Relaxed structures: F-43m ZnS(110) on Fd-3m MgSc2S4(110)

4 cells of ZnS(110) on 1 of MgSc2S4(110), with [1-10] along [1-10]; the film is strained by −1.0% and −1.0% in the plane and +0.9% along its normal. The learned potential PET-MAD placed the film on the substrate, for up to three pairs of terminations. DFT then relaxed up to 6 Å on each side of the interface, with the rest of the substrate held and the rest of the film rigid, and the same atoms of each slab alone.

The interface (10 Mg, 80 S, 20 Sc and 40 Zn atoms), relaxed in r2SCAN+rVV10:
150
Lattice="7.5195 0 0 0 10.6342 0 0 0 51.84" pbc="T T F"
S 3.776 6.367 6.793
S 3.757 1.553 7.13
Sc 3.76 4.106 7.313
Mg 3.76 7.926 8.623
S 1.918 3.827 8.925
S 5.599 3.829 8.931
S 1.801 9.395 8.869
S 5.714 9.401 8.874
Sc 2.06 1.17 8.971
Sc 5.458 1.175 8.971
Mg -0.001 5.178 9.197
S 0.001 1.29 10.523
Sc 0 9.346 10.636
S 3.757 1.477 10.744
Sc 3.76 4.069 10.823
S 3.759 6.582 10.845
S 7.518 6.778 10.883
Mg 3.76 0 12.633
Mg 0 2.659 12.633
S 1.991 4.066 12.633
S 5.529 4.066 12.633
Sc 1.88 6.646 12.633
Sc 5.64 6.646 12.633
S 1.769 9.226 12.633
S 5.751 9.226 12.633
S 3.76 6.568 14.402
S 0 6.725 14.402
Sc 3.76 3.988 14.513
Sc 0 9.305 14.513
S 0 1.251 14.624
S 3.76 1.408 14.624
Sc 1.88 1.329 16.393
Sc 5.64 1.329 16.393
S 1.991 3.909 16.393
S 5.529 3.909 16.393
Mg 0 5.317 16.393
Mg 3.76 7.976 16.393
S 1.769 9.383 16.393
S 5.751 9.383 16.393
S 0 1.251 18.162
S 3.76 1.408 18.162
Sc 3.76 3.988 18.273
Sc 0 9.305 18.273
S 3.76 6.568 18.384
S 0 6.725 18.384
Sc 1.889 6.678 20.145
Sc 5.634 6.679 20.145
Mg 3.765 10.52 20.062
Mg 0.003 2.628 20.16
S 1.985 4.077 20.16
S 5.542 4.078 20.153
S 1.738 9.223 20.152
S 5.792 9.224 20.158
S 3.762 6.589 21.924
S 0.004 6.748 21.912
S 3.769 1.431 21.968
Sc 3.768 4.058 22.003
S 0.022 1.286 22.229
Sc 0.013 9.325 22.164
Mg 0.022 4.992 23.473
Sc 5.478 1.179 23.738
Sc 2.076 1.18 23.752
S 2.003 3.776 23.903
S 5.559 3.77 23.872
S 1.768 9.427 23.922
S 5.774 9.427 23.911
Mg 3.771 8.081 23.973
S 3.79 1.394 25.645
Sc 3.802 4.003 25.715
S 3.835 6.431 25.697
S 1.943 9.409 27.569
S 5.723 9.419 27.563
Zn 3.829 0.054 27.693
S 2.026 4.214 27.692
S 5.627 4.205 27.676
Zn 3.831 5.833 27.896
Zn 0.062 5.266 28.091
Zn 0.075 10.492 28.114
S 3.833 1.492 29.569
S 0.074 1.592 29.602
Zn 2.011 2.876 29.592
Zn 5.655 2.877 29.585
S 0.071 6.909 29.644
Zn 1.954 8.321 29.566
Zn 5.713 8.328 29.561
S 3.836 6.993 29.78
Zn 0.075 0.29 31.545
Zn 3.835 0.254 31.536
S 1.952 4.209 31.517
S 5.719 4.206 31.514
S 1.939 9.563 31.546
S 5.731 9.563 31.545
Zn 3.837 5.54 31.579
Zn 0.074 5.575 31.554
S 0.076 1.579 33.452
S 3.835 1.579 33.452
Zn 1.956 2.926 33.453
Zn 5.716 2.926 33.453
S 0.076 6.896 33.452
S 3.835 6.896 33.452
Zn 1.956 8.243 33.453
Zn 5.716 8.243 33.453
Zn 0.076 0.267 35.368
Zn 3.836 0.267 35.368
S 1.956 4.238 35.368
S 5.715 4.238 35.368
Zn 0.076 5.584 35.368
Zn 3.836 5.584 35.368
S 1.956 9.555 35.368
S 5.715 9.555 35.368
S 0.076 1.579 37.283
S 3.835 1.579 37.283
Zn 1.956 2.926 37.284
Zn 5.716 2.926 37.284
S 0.076 6.896 37.283
S 3.835 6.896 37.283
Zn 1.956 8.243 37.284
Zn 5.716 8.243 37.284
Zn 0.076 0.267 39.2
Zn 3.836 0.267 39.2
S 1.956 4.238 39.199
S 5.715 4.238 39.199
Zn 0.076 5.584 39.2
Zn 3.836 5.584 39.2
S 1.956 9.555 39.199
S 5.715 9.555 39.199
S 0.075 1.56 41.135
S 3.835 1.56 41.135
Zn 1.956 2.915 41.084
Zn 5.715 2.915 41.084
S 0.075 6.877 41.135
S 3.835 6.877 41.135
Zn 1.956 8.232 41.084
Zn 5.715 8.232 41.084
S 1.954 4.24 43.001
S 5.714 4.24 43.001
S 1.954 9.557 43.001
S 5.714 9.557 43.001
Zn 0.075 0.276 43.111
Zn 3.835 0.276 43.111
Zn 0.075 5.593 43.111
Zn 3.835 5.593 43.111
Zn 1.95 2.547 44.502
Zn 5.71 2.547 44.502
Zn 1.95 7.864 44.502
Zn 5.71 7.864 44.502
S 0.071 1.479 45.076
S 3.831 1.479 45.076
S 0.071 6.796 45.076
S 3.831 6.796 45.076

The strained slab of F-43m ZnS(110) alone (40 S and 40 Zn atoms), relaxed in r2SCAN+rVV10:
80
Lattice="7.5195 0 0 0 10.6342 0 0 0 30.72" pbc="T T F"
S 1.963 4.131 6.611
S 5.723 4.129 6.608
S 1.962 9.447 6.609
S 5.721 9.446 6.608
Zn 0.082 5.198 7.183
Zn 3.843 5.196 7.184
Zn 0.081 10.513 7.183
Zn 3.841 10.513 7.183
Zn 1.966 2.925 8.576
Zn 5.726 2.925 8.575
Zn 1.967 8.244 8.575
Zn 5.727 8.243 8.575
S 0.085 1.571 8.688
S 3.845 1.571 8.688
S 0.087 6.889 8.688
S 3.846 6.889 8.689
Zn 0.087 0.245 10.602
Zn 3.847 0.245 10.602
S 1.967 4.208 10.555
S 5.726 4.208 10.555
Zn 0.088 5.562 10.602
Zn 3.848 5.562 10.602
S 1.966 9.525 10.555
S 5.726 9.525 10.555
S 0.088 1.571 12.488
S 3.847 1.571 12.488
Zn 1.968 2.917 12.489
Zn 5.728 2.917 12.489
S 0.088 6.888 12.488
S 3.847 6.888 12.488
Zn 1.968 8.235 12.489
Zn 5.728 8.235 12.489
Zn 0.088 0.259 14.405
Zn 3.848 0.259 14.405
S 1.968 4.229 14.404
S 5.727 4.229 14.404
Zn 0.088 5.576 14.405
Zn 3.848 5.576 14.405
S 1.968 9.547 14.404
S 5.727 9.547 14.404
S 0.088 1.571 16.32
S 3.847 1.571 16.32
Zn 1.968 2.917 16.32
Zn 5.728 2.917 16.32
S 0.088 6.888 16.32
S 3.847 6.888 16.32
Zn 1.968 8.235 16.32
Zn 5.728 8.235 16.32
Zn 0.088 0.259 18.236
Zn 3.848 0.259 18.236
S 1.968 4.229 18.235
S 5.727 4.229 18.235
Zn 0.088 5.576 18.236
Zn 3.848 5.576 18.236
S 1.968 9.547 18.235
S 5.727 9.547 18.235
Zn 1.968 2.906 20.12
Zn 5.727 2.906 20.12
Zn 1.968 8.224 20.12
Zn 5.727 8.224 20.12
S 0.087 1.551 20.171
S 3.847 1.551 20.171
S 0.087 6.868 20.171
S 3.847 6.868 20.171
S 1.966 4.231 22.037
S 5.726 4.231 22.037
S 1.966 9.549 22.037
S 5.726 9.549 22.037
Zn 0.087 0.268 22.147
Zn 3.847 0.268 22.147
Zn 0.087 5.585 22.147
Zn 3.847 5.585 22.147
Zn 1.962 2.539 23.539
Zn 5.722 2.539 23.539
Zn 1.962 7.856 23.539
Zn 5.722 7.856 23.539
S 0.083 1.471 24.112
S 3.843 1.471 24.112
S 0.083 6.788 24.112
S 3.843 6.788 24.112
